Relaxed surfaces of MnRu3Ti2Si2 (P-4m2)

Miller indices refer to the conventional cell with roughly a = 4.2 Å, c = 5.9 Å. A slab's termination, or an adsorbate's site, needn't be the most stable one. Unless it was free, the lattice is the bulk crystal's, which may come from another functional.

A (100) slab (3 Mn, 9 Ru, 6 Si and 6 Ti atoms, net moment 5.5 μB), relaxed in r2SCAN with the first 8 atoms held:
24
Lattice="4.1911 0 0 0 5.8929 0 0 0 25.1779" pbc="T T F"
Mn 0 0 11.541
Ti 2.096 1.447 11.541
Ru 0 2.946 11.541
Si 2.096 4.444 11.541
Ru 2.096 0 13.637
Si 0 1.449 13.637
Ru 2.096 2.946 13.637
Ti 0 4.446 13.637
Ti 2.096 1.588 7.276
Si 2.096 4.38 7.341
Mn 0 5.813 7.267
Ru 0 3.015 7.445
Ru 2.096 0.022 9.379
Ru 2.096 2.929 9.445
Si 0 1.459 9.476
Ti 0 4.459 9.528
Ti 2.096 1.491 15.734
Ru 0 2.975 15.756
Si 2.096 4.404 15.779
Mn 0 5.849 15.81
Ru 2.096 0.079 17.702
Ru 2.096 2.905 17.762
Si 0 1.519 17.883
Ti 0 4.465 17.958

A (112) slab (5 Mn, 15 Ru, 10 Si and 10 Ti atoms, net moment 7.1 μB), relaxed in r2SCAN:
40
Lattice="5.9272 0 0 0 8.3581 0 0 0 23.0958" pbc="T T F"
Ti 1.434 0.051 7.311
Mn 3.03 6.226 7.259
Si 4.457 0.005 7.388
Ru 3.032 2.051 7.444
Ti 1.376 4.079 7.368
Si 4.51 4.105 7.44
Ru 5.847 6.238 7.405
Ru 5.877 2.049 7.485
Mn 0.031 4.145 9.442
Ru 2.947 4.181 9.414
Si 1.443 6.204 9.431
Ru 2.947 8.284 9.422
Si 1.507 2.08 9.481
Ti 4.425 2.077 9.522
Ti 4.491 6.202 9.475
Ru 0.026 8.321 9.457
Ru 0.017 2.053 11.548
Mn 2.97 2.053 11.548
Ti 1.501 4.116 11.516
Si 4.443 4.107 11.516
Ru 0.009 6.232 11.548
Ru 2.971 6.232 11.548
Ti 1.501 8.348 11.58
Si 4.443 8.357 11.58
Si 1.507 2.026 13.614
Ti 4.425 2.029 13.573
Ru 0.026 4.144 13.639
Ti 4.491 6.263 13.621
Ru 2.947 4.18 13.674
Si 1.443 6.26 13.664
Mn 0.031 8.32 13.654
Ru 2.947 8.283 13.682
Ru 5.877 2.058 15.611
Ti 1.376 0.028 15.727
Si 4.51 0.002 15.655
Ru 3.032 2.055 15.651
Si 4.457 4.101 15.708
Ru 5.847 6.226 15.691
Ti 1.434 4.056 15.785
Mn 3.03 6.238 15.837

A (111) slab (8 Mn, 24 Ru, 16 Si and 16 Ti atoms, net moment 8.4 μB), relaxed in r2SCAN:
64
Lattice="5.9272 0 0 0 13.1923 0 0 0 25.2905" pbc="T T F"
Mn 2.909 12.152 7.229
Ru 0.017 11.812 7.528
Ti 4.362 3.249 8.127
Ti 1.391 9.858 8.073
Si 4.492 9.908 8.116
Si 1.536 3.152 8.236
Ru 2.954 1.249 8.693
Ru 0.043 1.294 8.691
Ru 3.049 7.935 8.739
Ru 5.875 7.938 8.784
Ti 1.547 5.903 9.203
Si 4.41 5.926 9.375
Ti 4.495 12.443 9.384
Si 1.447 12.451 9.421
Mn 2.999 3.934 9.929
Ru 5.912 3.95 9.942
Mn 0.02 10.499 10.028
Ru 2.94 10.526 9.993
Si 4.452 1.962 10.648
Ti 1.467 1.964 10.679
Si 1.496 8.539 10.679
Ti 4.43 8.567 10.721
Ru 0.032 6.531 11.296
Ru 2.939 6.529 11.304
Ru 2.96 13.146 11.337
Ru 5.914 13.151 11.332
Si 1.476 4.54 11.974
Ti 4.456 4.553 11.965
Ti 1.478 11.123 11.98
Si 4.439 11.119 11.99
Ru 2.971 2.617 12.615
Mn 5.925 2.615 12.622
Ru 0.007 9.182 12.676
Mn 2.962 9.184 12.668
Si 1.476 0.681 13.301
Ti 4.442 0.677 13.311
Ti 1.493 7.247 13.325
Si 4.439 7.259 13.316
Ru 2.996 5.268 13.995
Ru 5.902 5.271 13.987
Ru 2.95 11.841 13.958
Ru 5.924 11.845 13.953
Ti 1.467 3.233 14.569
Si 4.46 3.26 14.612
Si 1.489 9.837 14.642
Ti 4.43 9.835 14.611
Mn 2.984 1.3 15.263
Ru 5.904 1.273 15.297
Ru 2.948 7.849 15.348
Mn 0.035 7.865 15.362
Si 1.446 5.873 15.916
Ti 1.531 12.548 15.907
Si 4.411 12.541 15.869
Ti 4.51 5.896 16.088
Ru 2.911 3.862 16.507
Ru 0.086 3.864 16.552
Ru 3.007 10.505 16.6
Ru 5.918 10.551 16.598
Si 4.5 8.648 17.055
Si 1.528 1.891 17.175
Ti 4.354 1.941 17.218
Ti 1.398 8.55 17.164
Ru 2.981 13.18 17.763
Mn 5.873 12.839 18.062

A (001) slab (2 Mn, 6 Ru, 4 Si and 4 Ti atoms, net moment 4.5 μB), relaxed in r2SCAN with the first 8 atoms held:
16
Lattice="4.1911 0 0 0 4.1911 0 0 0 25.0392" pbc="T T F"
Ru 0 0 10.296
Ru 2.096 2.096 10.296
Ti 2.096 0 11.796
Si 0 2.096 11.794
Mn 0 0 13.243
Ru 2.096 2.096 13.243
Si 2.096 0 14.692
Ti 0 2.096 14.689
Mn 0 0 6.957
Ru 2.096 2.096 7.4
Si 2.096 0 8.799
Ti 0 2.096 8.778
Ru 0 0 16.272
Ru 2.096 2.096 16.277
Si 0 2.096 17.621
Ti 2.096 0 17.754

A (113) slab (7 Mn, 21 Ru, 14 Si and 14 Ti atoms, net moment 11.7 μB), relaxed in r2SCAN with the first 20 atoms held:
56
Lattice="5.9272 0 0 2.9636 10.6664 0 0 0 25.774" pbc="T T F"
Si 1.482 5.291 11.014
Ti 4.445 5.29 11.012
Ru 2.964 7.354 11.443
Ru 5.927 7.354 11.443
Ti 4.445 9.417 11.875
Si 7.409 9.416 11.873
Mn 2.964 0.785 12.262
Ru 5.927 0.785 12.262
Ti 1.482 2.82 12.649
Si 4.445 2.821 12.651
Ru 2.964 4.883 13.081
Ru 5.927 4.883 13.081
Si 4.445 6.946 13.51
Ti 7.409 6.947 13.512
Mn 2.964 8.982 13.899
Ru 5.927 8.982 13.899
Ti 4.445 0.349 14.286
Si 1.482 0.351 14.288
Ru 2.964 2.413 14.718
Ru 5.927 2.413 14.718
Mn 5.854 7.723 7.17
Ru 2.971 8.171 7.481
Ti 4.432 10.214 7.754
Si 7.407 10.167 7.811
Ru 3.042 1.544 8.228
Ru 5.891 1.53 8.283
Ti 1.374 3.557 8.566
Mn 3.09 5.723 8.635
Si 4.531 3.558 8.652
Ru 5.876 5.708 8.948
Si 4.448 7.798 9.439
Ti 7.41 7.758 9.385
Ru 2.976 9.807 9.824
Ru 5.914 9.787 9.793
Si 1.505 1.225 10.253
Ti 4.419 1.217 10.293
Ru 2.94 3.294 10.586
Mn 5.955 3.263 10.605
Ti 4.468 4.517 15.106
Si 1.443 4.487 15.158
Mn 5.946 6.514 15.548
Ru 2.933 6.475 15.57
Ti 4.422 8.546 15.852
Si 7.412 8.533 15.89
Ru 2.986 0.009 16.414
Ru 8.877 10.664 16.389
Si 4.461 2.018 16.701
Ti 1.404 2.007 16.851
Ru 5.816 4.081 17.125
Mn 3.07 4.087 17.306
Si 4.51 6.198 17.538
Ti 7.277 6.142 17.599
Ru 2.981 8.202 17.904
Ru 5.904 8.206 17.879
Si 4.436 10.063 18.264
Ti 7.417 10.126 18.395

A (113) slab (14 Mn, 42 Ru, 28 Si and 28 Ti atoms, net moment 24.1 μB), relaxed in r2SCAN:
112
Lattice="5.9272 0 0 0 21.3328 0 0 0 26.1611" pbc="T T F"
Mn 2.92 18.429 7.212
Ru 0.014 18.845 7.536
Ti 4.464 10.313 7.731
Ti 1.477 20.868 7.816
Si 1.477 10.386 7.854
Si 4.44 20.816 7.87
Ru 2.949 12.244 8.24
Ru 0.023 12.254 8.212
Ru 3.045 1.52 8.267
Ru 5.886 1.508 8.313
Ti 4.314 14.315 8.542
Ti 1.377 3.52 8.561
Si 4.518 3.529 8.643
Si 1.561 14.26 8.611
Mn 0.128 16.426 8.66
Mn 3.056 5.633 8.853
Ru 5.834 5.637 9.003
Ru 2.894 16.409 8.955
Ti 1.398 7.748 9.241
Si 4.481 7.726 9.403
Ti 4.444 18.442 9.451
Si 1.487 18.485 9.502
Ru 2.991 9.749 9.692
Ru 5.92 9.768 9.724
Ru 0.017 20.477 9.892
Ru 2.953 20.462 9.871
Si 4.455 11.906 10.213
Si 1.505 1.212 10.297
Ti 4.43 1.205 10.337
Ti 1.463 11.892 10.252
Ru 5.9 13.98 10.549
Mn 0.034 3.221 10.629
Ru 2.944 3.267 10.607
Mn 2.98 13.944 10.575
Ti 4.488 5.23 11.039
Si 1.444 5.253 10.982
Ti 1.489 15.957 11.004
Si 4.41 15.964 11.003
Ru 2.947 7.311 11.328
Ru 0.033 7.343 11.377
Ru 2.964 18.025 11.501
Ru 5.919 18.018 11.477
Ti 4.44 9.404 11.833
Si 1.497 9.413 11.852
Ti 1.479 20.092 11.974
Si 4.452 20.097 11.981
Ru 2.973 11.445 12.196
Mn 5.925 11.455 12.19
Ru 0.008 0.79 12.331
Mn 2.969 0.798 12.329
Si 1.471 13.492 12.598
Ti 4.45 13.492 12.592
Ti 1.503 2.813 12.671
Si 4.435 2.804 12.678
Ru 0.009 4.883 13.081
Ru 2.967 4.883 13.081
Ru 2.944 15.55 13.081
Ru 5.919 15.55 13.081
Ti 1.503 6.954 13.49
Si 4.435 6.963 13.484
Si 1.471 17.608 13.563
Ti 4.45 17.607 13.569
Ru 0.008 8.977 13.83
Mn 2.969 8.969 13.832
Mn 5.925 19.645 13.971
Ru 2.973 19.655 13.965
Ti 1.479 11.008 14.187
Si 4.452 11.003 14.18
Si 1.497 0.354 14.309
Ti 4.44 0.363 14.328
Ru 2.964 13.075 14.66
Ru 5.919 13.082 14.684
Ru 0.033 2.424 14.784
Ru 2.947 2.456 14.833
Ti 4.488 4.537 15.122
Si 1.444 4.514 15.179
Ti 1.489 15.143 15.157
Si 4.41 15.136 15.158
Mn 0.034 6.546 15.532
Ru 2.944 6.5 15.554
Ru 5.9 17.119 15.612
Mn 2.98 17.156 15.586
Ti 4.43 8.562 15.824
Si 1.505 8.555 15.864
Ti 1.463 19.208 15.91
Si 4.455 19.193 15.949
Ru 0.017 10.623 16.269
Ru 2.953 10.638 16.29
Ru 5.92 -0.001 16.437
Ru 2.991 0.018 16.47
Si 1.487 12.614 16.659
Ti 4.444 12.658 16.71
Si 4.481 2.041 16.758
Ti 1.398 2.019 16.92
Ru 5.834 4.13 17.158
Ru 2.894 14.691 17.206
Mn 3.056 4.134 17.309
Si 4.518 6.238 17.518
Mn 0.128 14.674 17.501
Ti 1.377 6.247 17.6
Si 1.561 16.84 17.551
Ti 4.314 16.785 17.619
Ru 5.886 8.259 17.849
Ru 3.045 8.247 17.894
Ru 0.023 18.845 17.95
Ru 2.949 18.856 17.921
Ti 1.477 10.232 18.345
Si 4.44 10.283 18.291
Si 1.477 20.714 18.307
Ti 4.464 20.787 18.431
Ru 0.014 12.255 18.625
Mn 2.92 12.671 18.949
